Relaxed point defects in V2SiO4 (Pmma)

Each is one defect in a periodic cell, named by the atoms that it adds and removes. Nearby atoms may have rearranged, and its site needn't be the most stable one. Unless it was free, the lattice is the bulk crystal's, which may come from another functional.

One Si vacancy (O80Si19V40, net moment 0.2 μB), relaxed in r2SCAN:
139
Lattice="-5.8222 0 8.261 -5.8238 0 -8.2621 -11.646 -14.4914 -0.0011" pbc="T T T"
O -14.68 -10.113 -6.26
O -8.868 -4.342 -6.276
V -13.054 -8.689 -6.193
V -7.279 -2.867 -6.181
O -17.394 -13.027 -6.135
O -11.51 -7.24 -6.122
O -5.704 -1.465 -6.125
V -7.279 -0.032 -6.012
Si -16.033 -13.022 -5.23
Si -10.163 -7.259 -5.177
O -16.035 -14.49 -4.408
O -16.034 -11.759 -4.198
O -10.158 -8.585 -4.205
O -10.149 -5.918 -4.223
O -10.189 -2.749 -4.225
V -14.571 -10.199 -4.119
V -11.638 -10.093 -4.117
O -13.123 -8.591 -4.063
O -13.106 -5.917 -4.057
V -11.628 -4.357 -4.113
V -8.749 -4.337 -4.136
O -13.076 -11.641 -4.03
O -7.289 -2.736 -4.041
O -7.278 -0.005 -3.828
Si -13.067 -13.041 -3.094
Si -13.121 -7.257 -3.101
Si -18.909 -13.006 -3.027
Si -7.28 -1.471 -2.999
V -15.984 -14.465 -2.209
O -20.27 -13.018 -2.135
O -17.555 -12.986 -2.135
O -14.405 -13.007 -2.114
V -15.936 -11.576 -2.068
V -16.065 -8.692 -2.063
V -10.237 -8.693 -2.07
O -14.458 -7.259 -2.144
O -8.629 -7.264 -2.137
O -11.782 -7.247 -2.146
V -10.186 -5.842 -2.105
V -10.198 -2.942 -2.118
V -4.372 -2.927 -2.112
O -8.632 -1.477 -2.085
O -5.922 -1.471 -2.108
O -17.586 -10.145 -1.995
O -14.436 -10.107 -1.987
O -11.76 -10.135 -1.987
O -11.764 -4.358 -1.984
O -8.617 -4.404 -2.011
O -5.949 -4.392 -2.015
O -3.103 -1.542 -1.919
O -11.452 -1.43 -1.884
Si -7.281 -4.404 -1.054
Si -18.919 -10.125 -1.028
Si -13.098 -10.133 -1.03
Si -13.108 -4.324 -1.039
O -13.074 -11.459 -0.06
O -18.907 -11.444 -0.052
O -13.115 -8.796 -0.066
O -7.291 -8.789 -0.066
O -13.094 -5.666 -0.065
O -7.264 -5.716 -0.067
O -7.302 -3.056 -0.104
V -2.931 -1.443 -0.074
O -10.118 -0.032 -0.125
O -4.369 -0.022 -0.113
V -11.622 -13.066 -0.021
V -20.37 -12.963 0.003
V -17.45 -13.038 -0.006
V -14.542 -12.974 -0.001
V -17.46 -7.296 -0.006
V -11.661 -7.281 -0.005
V -14.55 -7.192 -0.007
V -8.747 -7.204 0.001
O -13.128 -2.998 -0.049
O -4.393 -3.032 0.049
V -11.671 -1.459 -0.035
V -8.677 -1.467 0.047
V -5.86 -1.507 0.025
O -16.004 -11.447 0.06
O -10.19 -11.448 0.059
O -15.994 -8.792 0.072
O -10.189 -8.791 0.07
O -16.032 -5.695 0.061
O -10.215 -5.685 0.058
O -10.187 -3 0.063
O -18.931 -14.478 0.176
O -1.455 -0.022 0.196
Si -16.009 -10.127 1.033
Si -10.188 -10.127 1.032
Si -4.391 -4.355 1.02
Si -10.202 -4.347 1.016
O -11.523 -10.155 1.997
O -17.343 -10.139 2
O -14.676 -10.125 2.002
O -8.848 -4.351 1.963
O -11.546 -4.333 1.984
O -5.746 -4.34 1.971
V -7.288 -2.851 2.009
O -20.504 -13.018 2.12
O -17.376 -12.995 2.115
O -14.665 -13.045 2.143
V -18.972 -11.56 2.086
V -13.152 -11.574 2.052
V -13.053 -8.703 2.064
O -14.651 -7.264 2.123
O -8.857 -7.267 2.139
O -11.535 -7.235 2.131
V -13.13 -5.807 2.088
V -7.309 -5.841 2.083
O -8.824 -1.461 2.131
O -3.031 -1.467 2.13
O -5.74 -1.434 2.131
V -18.923 -14.459 2.273
Si -16.034 -13.019 3.037
Si -4.393 -1.462 3.042
Si -10.198 -7.257 3.09
Si -10.171 -1.467 3.055
O -16.005 -14.489 3.862
O -7.265 -3.114 3.885
O -10.228 -5.914 4.041
O -10.195 -2.76 4.04
O -16.02 -11.754 4.066
V -14.557 -10.208 4.133
V -11.648 -10.11 4.131
O -10.195 -8.585 4.061
V -8.741 -4.365 4.132
V -11.651 -4.337 4.121
O -18.906 -14.286 4.206
O -13.091 -11.759 4.183
O -13.116 -8.585 4.197
O -13.115 -5.895 4.213
Si -13.118 -7.25 5.163
O -17.529 -12.996 6.131
O -11.776 -7.239 6.116
V -4.405 -0.011 6.051
V -15.963 -11.554 6.197
V -10.169 -5.823 6.156
O -14.428 -10.114 6.266
O -8.629 -4.367 6.272
